Relaxed structures: amorphous SiO2/HfO2 with an oxide layer of 50% Mo and 50% Sr

Each slab has the added oxide between SiO2 below and HfO2 above. Learned potentials melted, quenched and relaxed it. DFT then relaxed only its middle, for up to 12 steps.

A slab (Hf24Mo4O112Si24Sr4), relaxed in r2SCAN:
168
Lattice="10.5 0 0 0 10.5 0 0 0 30" pbc="T T F"
O 7.008 1.477 5.287
O 7.602 4.289 5.32
O 7.91 9.407 5.372
O 3.692 1.853 5.487
O 8.846 6.849 5.545
O 3.615 4.779 5.587
O 2.352 7.379 5.662
O 5.194 10.15 5.691
O 0.074 8.82 5.895
Si 6.789 10.482 5.931
O 2.514 9.981 5.989
Si 7.038 2.917 6.056
Si 9.007 8.393 6.098
Si 3.836 0.393 6.241
Si 3.943 3.288 6.241
Si 7.943 5.652 6.192
Si 2.973 6.073 6.41
Si 1.629 8.667 6.383
O 6.534 6.389 6.504
O 5.534 3.272 6.597
O 8.116 2.613 7.222
O 1.665 5.462 7.161
O 4.109 6.675 7.416
O 2.869 3.189 7.471
O 8.678 5.124 7.556
O 6.96 10.434 7.552
O 8.649 8.45 7.696
O 3.984 0.674 7.846
O 0.127 3.354 7.775
Si 5.672 6.67 7.835
Si 1.584 4.051 7.939
O 1.655 8.47 8.009
Si 9.042 3.619 8.07
O 6.181 8.06 8.531
Si 7.398 9.168 8.472
O 5.913 5.393 8.804
Si 3.571 0.644 9.377
O 8.861 3.304 9.626
O 1.81 4.294 9.554
Si 1.754 8.718 9.589
O 2.296 10.234 9.756
O 3.123 2.092 9.912
O 7.853 9.767 9.87
O 4.956 0.177 10.064
O 0.252 8.514 10.142
O 2.833 7.787 10.371
Si 5.857 5.347 10.49
Si 2.069 3.079 10.595
O 0.629 2.439 10.95
Si 9.526 2.745 10.987
O 7.377 5.434 10.989
O 5.232 3.94 11.097
O 4.998 6.602 11.095
O 8.816 1.34 11.346
Si 8.142 10.363 11.344
O 9.588 6.621 11.617
Si 3.894 7.683 11.608
Si 10.146 8.135 11.604
Si 5.174 0.06 11.664
O 2.812 3.496 12.011
O 9.388 3.987 12.032
O 4.469 9.151 12.05
O 6.721 -0.001 12.093
Si 8.54 5.456 12.132
O 9.053 9.247 12.054
O 4.569 1.468 12.221
Si 4.431 3.094 12.241
O 0.9 8.309 12.574
O 3.163 7.167 12.971
O 8.105 5.588 13.616
Si 1.808 7.67 13.728
O 4.85 3.467 13.767
Sr 0.879 4.071 13.919
O 0.506 1.679 14.318
O 1.07 6.391 14.432
O 1.717 8.658 14.995
O 3.602 1.075 15.116
O 5.803 7.131 15.238
Mo 4.156 2.688 15.396
O 9.394 3.512 15.583
Mo 9.992 1.852 15.738
O 2.734 3.636 15.674
O 8.722 0.651 15.759
Sr 7.688 5.317 15.835
O 9.303 7.418 15.801
Mo 0.516 7.338 16.155
O 3.235 7.224 16.441
Mo 4.947 7.186 16.742
O 5.225 2.569 16.762
Sr 2.878 10 16.91
O 0.632 5.893 17.121
O 0.538 1.694 17.173
O 5.428 8.902 17.245
Sr 8.277 9.319 17.249
O 5.604 5.546 17.278
O 0.612 8.762 17.256
O 6.912 0.19 18.936
O 6.955 7.312 18.948
O 9.614 0.049 19.03
O 1.683 0.143 19.034
O 4.37 0.237 19.013
O 1.666 3.704 19.046
O 6.942 3.685 18.973
O 9.698 3.705 19.04
O 4.436 7.21 19.03
O 9.65 7.274 19.07
O 4.46 3.697 19.173
O 1.673 7.213 19.159
Hf 0.511 1.984 19.32
Hf 5.721 1.991 19.343
Hf 0.531 5.443 19.374
Hf 5.737 5.388 19.375
Hf 5.707 8.989 19.411
Hf 0.515 8.921 19.497
Hf 8.347 3.701 20.527
Hf 3.074 0.216 20.603
Hf 8.318 0.215 20.581
Hf 3.057 3.697 20.593
Hf 3.088 7.187 20.606
Hf 8.319 7.219 20.568
O 1.945 1.938 20.799
O 7.182 1.95 20.77
O 7.227 5.462 20.762
O 7.201 8.985 20.824
O 1.955 5.435 20.853
O 1.974 8.966 20.92
O 4.504 1.91 21.019
O 9.73 1.918 20.968
O 4.482 5.495 21.03
O 9.747 5.457 20.998
O 4.479 8.966 21.024
O 9.724 8.949 21.08
O 3.338 0.21 22.713
O 8.587 0.193 22.712
O 3.338 3.704 22.706
O 8.587 3.694 22.707
O 3.337 7.213 22.71
O 8.587 7.197 22.71
O 0.617 0.204 22.908
O 5.867 0.202 22.906
O 0.617 3.701 22.908
O 5.867 3.701 22.902
O 0.615 7.206 22.91
O 5.867 7.205 22.904
Hf 4.751 1.952 23.191
Hf 10.003 1.951 23.194
Hf 4.755 5.453 23.188
Hf 10.005 5.45 23.193
Hf 4.75 8.954 23.195
Hf 10.001 8.953 23.197
Hf 2.087 0.206 24.3
Hf 7.336 0.196 24.297
Hf 2.092 3.704 24.295
Hf 7.339 3.696 24.292
Hf 2.089 7.207 24.297
Hf 7.338 7.197 24.295
O 6.19 1.95 24.719
O 8.632 1.945 24.665
O 0.942 1.956 24.724
O 3.385 1.959 24.668
O 6.194 5.45 24.716
O 8.636 5.441 24.665
O 0.947 5.456 24.719
O 3.388 5.456 24.66
O 6.189 8.949 24.723
O 8.632 8.942 24.671
O 0.94 8.958 24.726
O 3.383 8.958 24.67

A slab (Hf24Mo4O112Si24Sr4), relaxed in r2SCAN:
168
Lattice="10.5 0 0 0 10.5 0 0 0 30" pbc="T T F"
O 0.666 5.363 5.196
O 9.705 2.914 5.278
O 4.953 0.424 5.636
O 2.442 7.147 5.565
O 10.183 0.298 5.705
O 7.594 1.298 5.716
O 0.193 8.203 5.802
O 2.316 9.972 5.802
Si 10.303 4.247 6.011
O 4.221 5.457 6.044
Si 0.956 6.766 6.019
Si 9.18 1.547 6.054
O 5.508 2.968 6.171
Si 6.073 1.426 6.318
O 6.653 5.391 6.309
O 4.506 8.368 6.264
Si 0.749 9.684 6.268
Si 3.874 9.891 6.339
O 9.153 5.271 6.47
Si 3.725 6.947 6.501
Si 5.353 4.503 6.689
O 0.578 3.699 7.332
Si 7.882 5.614 7.315
O 0.909 6.389 7.618
O 9.308 1.839 7.653
O 6.154 0.969 7.884
O 0.769 9.697 7.901
O 3.804 10.355 7.903
O 7.91 7.113 7.965
O 3.369 6.848 8.098
O 5.13 4.514 8.31
Si 10.492 2.656 8.428
O 7.689 4.542 8.536
O 1.204 1.643 8.806
Si 2.011 6.292 8.804
Si 4.909 0.551 8.853
Si 0.953 0.093 9.223
Si 6.332 4.67 9.414
O 2.236 4.833 9.524
Si 7.685 7.191 9.599
O 4.457 1.85 9.721
O 9.962 0.014 9.839
O 9.855 3.254 9.785
O 6.47 6.176 10.026
O 1.508 7.233 10.023
O 7.226 8.648 10.014
O 5.191 9.974 9.975
O 2.023 10.114 10.321
O 9.011 7.057 10.525
O 6.245 3.578 10.572
O 7.562 0.599 10.724
Si 6.548 9.843 10.78
Si 4.977 2.672 11.023
Si 9.111 0.313 11.135
Si 2.371 4.315 11.08
Si 10.149 3.171 11.397
O 3.817 3.711 11.435
O 1.297 3.178 11.459
Si 1.664 7.12 11.631
O 9.645 1.639 11.924
Si 2.264 9.877 11.934
O 2.2 5.644 12.027
Si 9.216 7.785 11.987
O 9.067 9.435 12.019
O 2.674 8.277 12.115
O 5.485 1.797 12.303
O 9.546 4.256 12.335
O 6.05 9.684 12.324
O 3.575 0.205 12.354
O 0.236 7.325 12.396
O 1.058 10.265 12.853
Si 5.029 0.377 12.977
O 8.243 7.245 13.123
Sr 9.689 5.553 14.214
Sr 6.366 8.165 14.168
Sr 10.286 0.843 14.318
O 5.147 0.053 14.529
O 7.374 4.477 14.464
O 0.857 3.379 14.878
O 4.954 3.154 15.167
O 8.304 9.895 15.213
Mo 6.019 4.452 15.521
O 5.23 6.192 15.621
O 0.703 7.591 15.693
O 1.576 10.238 16.035
O 8.017 7.4 16.132
Sr 4.178 0.796 16.591
Mo 0.885 3.188 16.606
Mo 8.188 9.015 16.715
O 10.418 1.784 16.805
O 3.171 8.347 16.818
Mo 1.357 8.697 16.811
O 2.626 2.808 17.114
O 6.601 4.163 17.15
O 10.303 4.577 17.172
O 6.495 9.52 17.179
Hf 4.23 6.73 17.293
O 9.93 9.412 17.299
O 2.746 5.483 17.386
O 1.056 8.118 18.706
Hf 3.092 4.095 18.821
O 4.816 5.444 18.831
O 5 7.916 18.824
O 4.808 2.949 18.906
O 8.102 5.532 18.929
O 8.167 8.256 18.937
O 8.201 0.203 18.992
O 8.163 2.982 19.024
O 4.7 0.229 19.051
O 1.112 3.384 19.065
Hf 9.719 4.295 19.144
O 1.177 0.351 19.2
Hf 6.505 4.268 19.277
Hf 6.357 9.543 19.323
Hf 10.005 9.692 19.404
O 2.752 5.648 20.241
O 10.151 5.844 20.348
Hf 4.817 1.633 20.447
Hf 8.197 6.91 20.412
Hf 8.164 1.582 20.512
Hf 1.032 1.82 20.468
Hf 4.682 6.84 20.501
Hf 1.331 7.084 20.474
O 6.474 0.445 20.845
O 2.962 2.599 20.812
O 6.432 5.716 20.756
O 9.876 0.556 20.911
O 6.418 2.979 20.933
O 9.876 3.071 20.924
O 6.41 8.232 20.949
O 9.994 8.297 20.933
O 3.013 8.133 20.994
O 1.192 1.811 22.619
O 4.695 1.809 22.614
O 8.193 1.813 22.614
O 1.2 7.062 22.601
O 4.695 7.06 22.612
O 8.194 7.062 22.605
O 1.2 4.337 22.803
O 4.697 4.336 22.804
O 8.197 4.34 22.802
O 1.198 9.591 22.798
O 4.699 9.588 22.811
O 8.196 9.59 22.805
Hf 2.948 3.221 23.098
Hf 6.447 3.223 23.093
Hf 9.946 3.225 23.099
Hf 2.947 8.473 23.09
Hf 6.448 8.474 23.095
Hf 9.947 8.477 23.084
Hf 1.196 0.556 24.199
Hf 4.698 0.559 24.2
Hf 8.197 0.561 24.198
Hf 1.2 5.813 24.187
Hf 4.699 5.807 24.195
Hf 8.198 5.812 24.19
O 2.947 1.853 24.574
O 6.445 1.854 24.569
O 9.94 1.857 24.576
O 2.95 4.663 24.619
O 6.448 4.661 24.618
O 9.949 4.668 24.617
O 2.942 7.105 24.565
O 6.45 7.102 24.567
O 9.948 7.108 24.555
O 2.943 9.911 24.618
O 6.45 9.911 24.626
O 9.949 9.913 24.615

A slab (Hf24Mo4O112Si24Sr4), relaxed in r2SCAN:
168
Lattice="10.5 0 0 0 10.5 0 0 0 30" pbc="T T F"
O 9.567 7.525 5.136
O 6.724 8.22 5.114
O 1.742 6.793 5.592
O 4.538 7.1 5.635
Si 8.147 7.855 5.904
Si 0.199 6.823 6.114
Si 5.357 8.448 6.053
O 7.968 3.675 6.284
O 10.166 5.298 6.364
Si 3.17 6.574 6.364
O 4.016 9.436 6.395
O 6.979 1.038 6.577
O 5.403 3.307 6.564
O 3.407 5.007 6.615
O 7.877 6.436 6.748
O 8.493 9.266 6.686
Si 6.842 2.643 6.912
Si 8.683 5.002 6.97
O 6.141 8.973 7.41
Si 7.304 10.127 7.397
Si 4.506 4.257 7.531
O 0.11 7.643 7.516
O 3.148 7.397 7.768
Si 3.329 9.028 7.843
O 1.824 9.548 8.093
O 5.345 5.358 8.444
O 6.963 2.756 8.522
O 3.683 3.305 8.542
O 8.854 4.557 8.543
Si 0.592 8.653 8.68
O 7.638 0.006 8.924
O 9.391 1.949 9.169
O 4.172 9.455 9.159
O 10.077 9.801 9.163
Si 8.363 3.223 9.315
Si 9.029 0.407 9.608
O 0.972 7.615 9.856
Si 3.12 3.948 10.05
Si 5.527 5.756 9.997
O 1.786 4.983 10.068
O 7.116 5.784 10.304
O 5.009 7.23 10.403
Si 4.644 8.797 10.546
O 4.441 4.718 10.694
Si 0.901 6.256 10.756
O 8.421 3.489 10.913
O 2.725 2.701 11.044
O 8.585 0.12 11.137
O 9.79 6.011 11.103
O 5.946 9.545 11.207
O 8.114 8.048 11.371
Si 8.172 6.392 11.465
O 3.329 8.868 11.454
Si 7.516 9.503 11.699
O 0.239 2.475 11.877
O 1.811 6.653 12.056
Si 9.243 3.052 12.269
Si 1.8 2.41 12.355
Si 2.337 8.131 12.533
O 0.964 9.055 12.532
O 7.455 5.971 12.821
O 8.081 2.018 12.897
O 1.939 0.925 13.088
O 7.484 9.965 13.282
O 9.474 4.015 13.498
O 2.24 3.407 13.573
Si 0.853 10.26 13.581
O 9.934 0.489 13.781
Sr 5.231 6.84 13.804
Si 8.328 0.735 13.87
O 3.207 8.136 13.862
O 4.745 4.463 14.116
Sr 7.217 4.152 14.401
Si 3.387 3.9 14.722
O 1.25 9.687 15.02
Sr 3.679 10.3 15.238
O 8.019 1.279 15.369
Sr 0.164 2.975 15.379
O 5.617 8.89 15.363
O 2.559 5.131 15.468
O 7.039 6.692 15.609
O 3.557 2.64 15.753
O 8.441 9.137 15.822
O 9.017 5.121 16.222
Mo 6.977 8.398 16.375
O 0.928 7.188 16.634
O 1.577 1.031 16.781
O 6.529 4.365 16.984
Hf 1.09 9.616 17.016
Mo 1.897 5.816 17.122
Hf 8.478 0.708 17.335
O 1.332 3.841 17.256
Mo 7.725 5.539 17.32
O 2.946 9.187 17.393
O 9.568 2.421 17.563
O 6.715 9.994 17.635
Hf 2.884 2.363 17.737
O 3.311 6.445 17.785
O 7.086 7.234 17.923
O 9.737 9.839 17.98
O 4.005 0.828 18.601
O 4.099 3.68 18.579
Hf 10.425 3.638 18.943
O 8.598 4.998 18.905
O 1.023 5.476 18.915
O 7.687 1.366 19.03
O 1.25 8.011 19.124
O 1.218 10.369 19.204
Hf 5.85 0.424 19.381
O 8.943 7.827 19.362
Hf 3.061 9.325 19.438
O 1.663 2.6 19.479
O 5.319 5.997 19.688
O 5.059 9.092 19.752
Mo 10.285 8.835 19.869
Hf 4.87 4.183 20.253
O 5.887 2.39 20.376
O 9.794 2.387 20.489
Hf 1.188 1.152 20.743
Hf 8.364 6.187 20.736
Hf 1.585 6.304 20.697
O 3.086 7.707 20.786
Hf 5.187 7.436 20.937
Hf 7.82 1.964 20.982
O 2.901 0.031 21.116
O 6.899 0.147 21.148
O 10.228 5.153 21.132
O 10.116 10.278 21.123
O 6.987 4.695 21.2
O 3.122 4.917 21.163
O 7.08 7.603 21.212
O 0.008 7.735 21.272
O 1.46 1.042 22.833
O 4.972 1.043 22.83
O 8.465 1.048 22.83
O 1.469 6.291 22.825
O 4.964 6.293 22.828
O 8.464 6.296 22.825
O 1.466 3.762 23.021
O 4.965 3.764 23.018
O 8.465 3.769 23.025
O 1.464 9.014 23.022
O 4.965 9.015 23.027
O 8.464 9.019 23.021
Hf 3.215 4.88 23.308
Hf 6.714 4.882 23.308
Hf 10.217 4.88 23.308
Hf 3.214 10.128 23.313
Hf 6.715 10.134 23.315
Hf 10.214 10.134 23.314
Hf 1.464 2.295 24.416
Hf 4.966 2.296 24.412
Hf 8.465 2.296 24.417
Hf 1.464 7.542 24.411
Hf 4.964 7.543 24.414
Hf 8.464 7.546 24.41
O 3.217 0.999 24.782
O 6.719 1.001 24.79
O 10.212 1 24.791
O 3.216 3.441 24.838
O 6.712 3.444 24.837
O 10.216 3.443 24.84
O 3.215 6.247 24.783
O 10.217 6.25 24.779
O 6.714 6.25 24.782
O 3.211 8.69 24.841
O 6.715 8.692 24.84
O 10.213 8.691 24.838

A slab (Hf24Mo4O112Si24Sr4), relaxed in r2SCAN:
168
Lattice="10.5 0 0 0 10.5 0 0 0 30" pbc="T T F"
O 8.241 4.316 5.184
O 5.349 4.508 5.316
O 0.232 5.026 5.303
O 10.277 2.437 5.705
O 2.716 5.594 5.717
O 0.695 7.567 5.773
Si 9.689 3.949 5.889
Si 6.854 4.629 5.998
O 0.072 10.287 5.952
O 8.18 1.117 6.146
Si 1.188 6.043 6.121
O 2.595 9.152 6.132
Si 3.985 4.705 6.242
O 5.634 1.477 6.365
Si 0.996 9.025 6.44
Si 9.772 1.103 6.503
O 3.477 3.138 6.48
O 6.851 6.189 6.508
O 5.046 8.304 6.945
Si 7.044 1.832 7.06
O 6.988 3.467 7.15
Si 4.295 1.884 7.177
Si 3.743 9.258 7.281
Si 5.669 6.847 7.448
O 3.729 0.395 7.495
O 9.613 4.097 7.516
O 4.532 5.652 7.492
O 0.929 5.877 7.731
O 0.747 9.041 8.051
O 9.845 1.242 8.155
O 7.288 1.22 8.556
O 4.702 2.615 8.562
Si 10.188 5.199 8.555
O 3.22 8.6 8.675
O 8.946 6.193 8.839
O 6.398 7.083 8.873
Si 8.711 0.74 9.17
O 8.41 9.661 9.308
Si 1.544 9.043 9.587
O 2.668 3.743 9.72
Si 7.634 6.431 9.732
Si 4.274 3.391 9.923
O 0.172 4.532 9.911
Sr 3.413 6.401 9.87
O 1.455 0.186 9.964
O 5.012 4.741 10.174
O 10.458 8.492 10.44
O 9.451 1.228 10.539
Si 8.91 8.821 10.585
O 7.481 5.117 10.662
Si 1.457 4.022 10.791
O 7.969 7.545 10.823
O 2.249 8.216 10.828
Si 0.552 1.08 10.963
O 4.433 2.42 11.302
O 1.091 2.545 11.363
O 1.834 5.222 11.768
O 8.582 9.593 11.983
O 8.144 3.087 12.126
Si 7.346 4.52 12.116
O 0.484 0.275 12.385
Sr 1.01 7.39 12.604
Si 5.102 2.762 12.718
O 5.869 4.199 12.729
Si 9.628 10.15 13.033
O 6.244 1.667 13.229
O 8.07 5.405 13.323
Si 7.806 2.111 13.369
O 8.877 0.976 13.686
O 3.996 2.824 13.964
O 10.151 9.178 14.161
O 7.943 3.107 14.701
Si 8.486 4.673 14.708
O 10.086 4.707 14.895
O 1.319 2.972 15.054
Sr 0.18 0.624 15.633
Mo 3.147 2.585 15.59
O 1.993 7.536 15.678
O 2.715 0.944 15.805
O 7.39 7.717 15.986
O 7.909 0.289 16.093
O 7.754 5.142 16.1
Mo 0.602 4.17 16.464
O 2.401 4.093 16.746
Mo 7.138 9.374 16.748
O 4.464 2.657 16.822
Si 7.088 6.377 16.946
O 5.433 9.623 16.916
O 10.025 2.808 17.011
Sr 7.184 2.659 17.069
O 0.23 5.866 17.056
O 5.521 6.157 17.136
O 0.155 9.188 17.138
Mo 1.611 8.015 17.269
O 2.824 9.204 17.713
O 7.898 6.584 18.356
O 7.821 9.066 18.359
O 2.549 6.872 18.567
O 5.921 0.945 18.746
O 0.616 0.826 18.815
O 5.921 4.118 18.766
O 0.639 4.179 18.818
O 3.365 0.932 18.934
O 8.617 0.954 18.868
O 8.588 4.064 18.91
O 3.406 4.223 19.032
Hf 4.625 5.892 18.963
O 0.177 7.695 19.005
Hf 4.614 9.775 19.034
Hf 9.819 5.81 19.134
O 5.277 7.849 19.115
Hf 9.91 9.693 19.12
Hf 4.601 2.562 19.248
Hf 9.951 2.494 19.303
Hf 7.011 7.778 20.306
Hf 1.994 0.737 20.388
Hf 7.231 0.805 20.392
Hf 1.997 4.266 20.432
Hf 7.194 4.268 20.4
Hf 1.829 7.607 20.449
O 6.018 5.964 20.526
O 0.834 9.509 20.565
O 6.062 9.637 20.567
O 0.87 2.498 20.724
O 6.076 2.518 20.713
O 0.723 5.897 20.683
O 3.334 9.432 20.671
O 8.561 6.049 20.784
O 3.309 6.075 20.842
O 8.604 9.427 20.757
O 3.363 2.503 20.897
O 8.632 2.495 20.899
O 2.192 0.746 22.503
O 7.443 0.748 22.505
O 7.444 4.245 22.504
O 2.195 4.252 22.504
O 2.193 7.747 22.504
O 7.443 7.749 22.504
O 4.723 0.748 22.701
O 9.97 0.745 22.7
O 4.722 4.247 22.702
O 9.974 4.247 22.7
O 4.722 7.749 22.699
O 9.972 7.743 22.701
Hf 3.611 2.497 22.985
Hf 8.859 2.497 22.986
Hf 3.608 5.998 22.987
Hf 8.859 5.994 22.987
Hf 3.608 9.498 22.986
Hf 8.858 9.494 22.986
Hf 0.945 0.745 24.087
Hf 6.197 0.747 24.091
Hf 0.946 4.246 24.09
Hf 6.196 4.247 24.091
Hf 0.946 7.744 24.09
Hf 6.194 7.747 24.089
O 2.243 2.498 24.455
O 5.051 2.496 24.516
O 7.493 2.5 24.462
O 10.301 2.497 24.513
O 2.242 6 24.462
O 5.049 5.998 24.514
O 7.49 5.998 24.459
O 10.299 5.995 24.517
O 2.243 9.496 24.461
O 5.051 9.499 24.513
O 7.494 9.497 24.462
O 10.302 9.495 24.51

A slab (Hf24Mo4O112Si24Sr4), relaxed in r2SCAN:
168
Lattice="10.5 0 0 0 10.5 0 0 0 30" pbc="T T F"
O 6.974 1.133 5.281
O 1.548 0.157 5.506
O 4.211 0.313 5.462
O 9.504 0.503 5.471
O 8.792 3.213 5.471
Si 8.408 1.641 5.87
O 10.424 8.464 5.999
Si 5.689 0.572 6.132
O 9.564 5.928 6.12
Si 2.854 0.858 6.178
Si 0.152 10.073 6.165
O 3.076 2.492 6.253
Si 8.686 4.574 6.417
O 7.142 5.053 6.398
O 6.045 9.573 6.626
Si 9.586 7.378 6.897
O 4.683 4.481 7.015
O 8.088 7.968 6.996
O 5.433 1.809 7.169
Si 4.251 2.934 7.314
O 8.391 1.663 7.505
Si 5.97 5.375 7.462
O 5.741 6.997 7.541
Si 6.633 8.383 7.539
O 2.651 0.529 7.788
O 0.504 2.255 7.843
O 0.215 10.229 7.801
O 9.149 4.119 7.91
Si 9.465 2.589 8.307
Si 1.196 0.878 8.422
O 10.138 7.206 8.43
O 3.826 2.789 8.854
O 6.43 4.784 8.898
O 6.766 9.087 8.981
O 9.354 2.246 9.827
O 1.491 0.537 9.968
Si 10.45 6.886 10.01
Sr 8.761 10.186 10.045
O 0.236 5.287 10.06
O 4.043 9.705 10.174
Si 5.705 9.595 10.341
Si 3.646 2.976 10.423
Si 6.346 4.51 10.525
O 2.181 3.599 10.637
O 6.441 0.415 10.78
O 1.286 7.533 10.764
Si 2.86 0.154 10.872
O 9.227 7.447 10.906
O 4.979 3.719 10.957
O 3.689 1.535 11.108
O 7.607 3.635 11.071
Si 0.951 4.434 11.258
O 6.236 5.874 11.311
Si 8.952 2.764 11.368
O 6.004 8.39 11.357
O 8.964 1.257 11.889
O 10.236 3.582 11.896
O 9.24 9.49 12.233
O 1.614 5.422 12.334
Si 1.506 7.051 12.341
Si 6.296 7.133 12.319
O 2.222 10.25 12.276
Si 9.165 7.921 12.635
O 7.781 7.142 12.951
Sr 5.569 1.549 13.054
O 0.078 7.251 13.131
O 2.729 7.6 13.154
O 5.212 7.09 13.492
Mo 8.715 0.326 13.611
O 4.272 9.627 13.642
O 7.911 2.294 13.707
Si 2.89 0.098 13.801
O 3.399 1.577 13.935
Si 4.036 8.066 14.074
O 7.1 10.463 14.13
O 9.007 8.762 14.46
O 9.8 0.801 14.8
O 1.972 9.955 14.946
Si 8.405 3.073 15.05
O 9.819 3.696 14.996
O 7.154 4.237 15.146
O 2.59 4.345 15.124
Sr 0.228 5.717 15.332
O 3.757 7.94 15.635
O 6.459 8.418 15.754
Mo 8.126 8.563 16.099
O 7.883 2.359 16.448
O 4.937 4.887 16.363
O 4.816 2.51 16.502
Mo 3.085 3.503 16.523
O 1.872 2.239 16.598
O 8.787 6.937 16.552
Mo 6.304 3.839 16.73
O 1.242 7.312 16.685
Hf 2.19 9.011 16.703
O 8.583 10.047 16.962
Sr 5.065 6.93 17.593
O 2.667 4.822 17.791
O 7.074 5.047 17.888
O 0.774 9.995 17.878
O 3.37 10.462 18.111
O 10.231 5.191 18.276
O 7.127 7.964 18.273
O 6.576 0.169 18.436
Hf 8.301 1.301 18.363
O 10.209 2.195 18.441
O 6.494 2.701 18.378
O 3.021 7.882 18.356
Hf 1.556 1.269 18.589
O 3.277 2.519 18.618
Hf 1.378 6.557 18.649
Hf 8.585 6.569 18.724
O 10.215 7.705 18.724
Hf 4.917 1.24 18.81
O 4.936 5.05 19.64
O 8.736 10.347 19.728
Hf 10.2 3.821 19.824
Hf 3.32 9.144 19.948
Hf 6.77 9.152 19.893
Hf 10.433 9.282 19.916
Hf 3.232 4.038 19.961
Hf 6.666 4.03 19.982
O 1.53 5.122 20.117
O 8.423 5.098 20.133
O 8.364 2.558 20.195
O 1.604 10.46 20.206
O 1.417 2.615 20.343
O 5.059 7.937 20.284
O 4.903 10.429 20.274
O 5.04 2.596 20.432
O 1.564 7.843 20.388
O 8.385 7.828 20.431
O 3.232 3.744 22.027
O 6.743 3.742 22.03
O 10.24 3.744 22.03
O 3.236 8.992 22.022
O 6.744 8.992 22.024
O 10.239 8.992 22.023
O 3.234 1.215 22.222
O 6.74 1.214 22.219
O 10.237 1.216 22.224
O 3.238 6.464 22.222
O 6.736 6.462 22.218
O 10.236 6.463 22.223
Hf 1.486 2.331 22.513
Hf 4.987 2.329 22.506
Hf 8.489 2.333 22.511
Hf 1.486 7.578 22.504
Hf 4.988 7.579 22.507
Hf 8.487 7.58 22.505
Hf 3.235 4.992 23.614
Hf 6.737 4.995 23.613
Hf 10.236 4.993 23.616
Hf 3.236 10.24 23.609
Hf 6.739 10.243 23.609
Hf 10.236 10.24 23.61
O 1.486 0.886 24.039
O 4.987 0.888 24.031
O 8.486 0.89 24.038
O 1.488 3.696 23.989
O 4.984 3.697 23.977
O 8.492 3.698 23.988
O 1.485 6.14 24.037
O 4.988 6.14 24.04
O 8.483 6.141 24.036
O 1.489 8.943 23.979
O 4.988 8.947 23.977
O 8.49 8.947 23.98
